Relaxed structures: Pnma YAlO3(100) on P2/c InNbO4(110)

1 cell of YAlO3(100) on 1 of InNbO4(110), with [001] along [001]; the film is strained by +2.7% and −0.5% in the plane and −0.7% along its normal. The learned potential PET-MAD placed the film on the substrate, for up to three pairs of terminations. DFT then relaxed up to 6 Å on each side of the interface, with the rest of the substrate held and the rest of the film rigid, and the same atoms of each slab alone.

The interface (14 Al, 10 In, 10 Nb, 82 O and 14 Y atoms), relaxed in r2SCAN+rVV10:
130
Lattice="5.1463 0 0 -0.0866 7.5468 0 0 0 50.4" pbc="T T F"
O 1.282 1.048 6.777
O 1.757 4.556 6.834
In 1.54 6.582 7.407
Nb 1.272 2.817 7.487
O 4.702 3.191 7.889
O 3.398 7.212 8.03
O 2.146 2.551 9.118
O 0.525 6.237 9.209
In 3.981 3.42 9.827
Nb 4.002 7.186 9.751
O 4.817 1.367 10.008
O 3.052 5.285 10.033
O 2.441 0.002 10.823
O 0.628 3.933 10.889
In 1.429 1.82 11.114
Nb 1.42 5.631 11.1
O 4.949 6.615 11.618
O 3.192 2.847 11.782
O 2.173 5.521 12.822
O 0.463 1.754 12.975
Nb 3.99 2.767 13.49
In 3.946 6.555 13.477
O 3.036 0.854 13.729
O 4.746 4.478 13.696
O 2.37 3.097 14.577
O 0.573 7.02 14.611
Nb 1.416 1.184 14.817
In 1.373 4.943 14.829
O 4.943 2.197 15.332
O 3.146 5.977 15.485
O 2.173 1.089 16.537
O 0.376 4.869 16.69
In 3.946 2.123 17.193
Nb 3.903 5.882 17.205
O 4.746 0.046 17.412
O 2.949 3.969 17.445
O 0.573 2.589 18.326
O 2.284 6.212 18.293
In 1.373 0.511 18.545
Nb 1.33 4.299 18.532
O 4.857 5.312 19.047
O 3.146 1.545 19.201
O 2.076 4.218 20.258
O 0.369 0.44 20.399
Nb 3.891 1.424 20.919
In 3.868 5.225 20.895
O 4.656 3.139 21.137
O 2.871 7.067 21.153
O 2.26 1.798 21.979
O 0.455 5.696 22.082
In 1.238 3.628 22.27
Nb 1.267 7.415 22.267
O 4.847 0.837 22.793
O 3.078 4.554 22.89
O 2.039 7.376 23.918
O 0.383 3.701 24.229
In 4.001 0.362 24.635
Nb 3.744 4.223 24.582
O 2.969 2.556 25.185
O 2.442 5.235 25.556
O 4.778 6.027 25.553
O 0.106 1.511 25.944
Y 1.189 3.636 26.429
O 3.197 0.116 26.763
Al 3.752 1.94 26.969
O 4.19 3.852 26.992
Al 3.542 5.789 26.951
Y 0.947 7.459 27.093
O 2.193 2.312 27.944
O 2.089 5.342 28.012
O 4.666 6.083 28.41
O 4.731 1.618 28.498
Y 3.581 3.842 29.263
O 1.559 0.052 29.378
Al 1.108 1.937 29.513
Al 1.056 5.7 29.532
O 0.64 3.826 29.677
Y 3.765 0.065 29.823
O 2.618 2.268 30.611
O 2.573 5.38 30.633
O 0.057 1.594 31.092
O -0.014 6.061 31.063
Y 1.154 3.819 31.91
O 3.267 0.05 32.063
Al 3.676 1.937 32.172
Al 3.632 5.711 32.172
O 4.085 3.825 32.282
Y 1.052 0.056 32.434
O 2.164 2.276 33.265
O 2.13 5.368 33.269
O 4.746 1.596 33.712
O 4.694 6.049 33.714
Y 3.582 3.83 34.546
O 1.556 0.051 34.699
Al 1.103 1.937 34.808
Al 1.06 5.711 34.808
O 0.65 3.823 34.918
Y 3.77 0.046 35.07
O 2.607 2.279 35.903
O 2.57 5.372 35.904
O -0.01 6.053 36.348
O 0.042 1.598 36.35
Y 1.154 3.819 37.182
O 3.267 0.05 37.335
Al 3.676 1.937 37.444
Al 3.632 5.711 37.444
O 4.085 3.825 37.553
Y 1.052 0.056 37.706
O 2.164 2.276 38.537
O 2.13 5.368 38.541
O 4.758 1.594 38.987
O 4.706 6.05 38.989
Y 3.593 3.832 39.793
O 1.546 0.05 40.026
Al 1.097 1.961 40.105
Al 1.056 5.688 40.105
O 0.65 3.824 40.215
Y 3.823 0.046 40.377
O 2.64 2.264 41.088
O 2.602 5.389 41.09
O 0.039 1.631 41.702
O -0.016 6.019 41.703
Al 3.567 2.036 42.623
Y 1.151 3.815 42.586
Al 3.527 5.609 42.628
O 3.474 0.053 42.677
O 4.081 3.825 42.873
Y 1.29 0.042 42.979
O 2.054 2.041 43.636
O 2.016 5.589 43.641

The strained slab of Pnma YAlO3(100) alone (14 Al, 42 O and 14 Y atoms), relaxed in r2SCAN+rVV10:
70
Lattice="5.1463 0 0 -0.0866 7.5468 0 0 0 30.72" pbc="T T F"
O 0.147 1.837 6.546
O 0.099 5.835 6.544
Y 0.914 3.838 7.204
O 3.277 0.053 7.299
O 3.871 3.826 7.493
Al 3.741 5.818 7.549
Y 1.062 0.067 7.576
Al 3.789 1.839 7.553
O 2.167 2.238 8.46
O 2.133 5.411 8.46
O 4.71 1.616 9.088
O 4.659 6.029 9.089
Y 3.531 3.832 9.79
O 1.548 0.054 9.953
Al 1.107 1.915 10.067
O 0.664 3.827 10.117
Al 1.061 5.738 10.068
Y 3.751 0.047 10.383
O 2.598 2.277 11.165
O 2.561 5.379 11.164
O 0.049 1.615 11.647
O -0.003 6.042 11.646
Y 1.145 3.822 12.456
O 3.257 0.052 12.609
Al 3.667 1.94 12.719
Al 3.623 5.714 12.719
O 4.076 3.827 12.828
Y 1.042 0.059 12.981
O 2.155 2.279 13.811
O 2.12 5.371 13.816
O 4.737 1.599 14.259
O 4.684 6.052 14.26
Y 3.572 3.832 15.092
O 1.546 0.054 15.245
Al 1.093 1.939 15.355
Al 1.05 5.714 15.354
O 0.64 3.825 15.464
Y 3.761 0.048 15.616
O 2.598 2.282 16.449
O 2.561 5.374 16.45
O 0.032 1.601 16.896
O -0.02 6.056 16.894
Y 1.145 3.822 17.728
O 3.257 0.052 17.881
Al 3.667 1.94 17.99
Al 3.623 5.714 17.99
O 4.076 3.827 18.099
Y 1.042 0.059 18.252
O 2.155 2.279 19.083
O 2.12 5.371 19.087
O 4.748 1.597 19.533
O 4.697 6.053 19.535
Y 3.583 3.834 20.34
O 1.536 0.053 20.573
Al 1.088 1.963 20.651
Al 1.047 5.691 20.651
O 0.64 3.826 20.761
Y 3.814 0.049 20.923
O 2.63 2.267 21.634
O 2.592 5.392 21.636
O 0.029 1.633 22.248
O -0.025 6.021 22.25
Y 1.141 3.817 23.132
O 3.465 0.055 23.223
Al 3.557 2.039 23.169
Al 3.517 5.612 23.174
O 4.072 3.828 23.419
Y 1.28 0.044 23.525
O 2.044 2.044 24.182
O 2.006 5.591 24.187
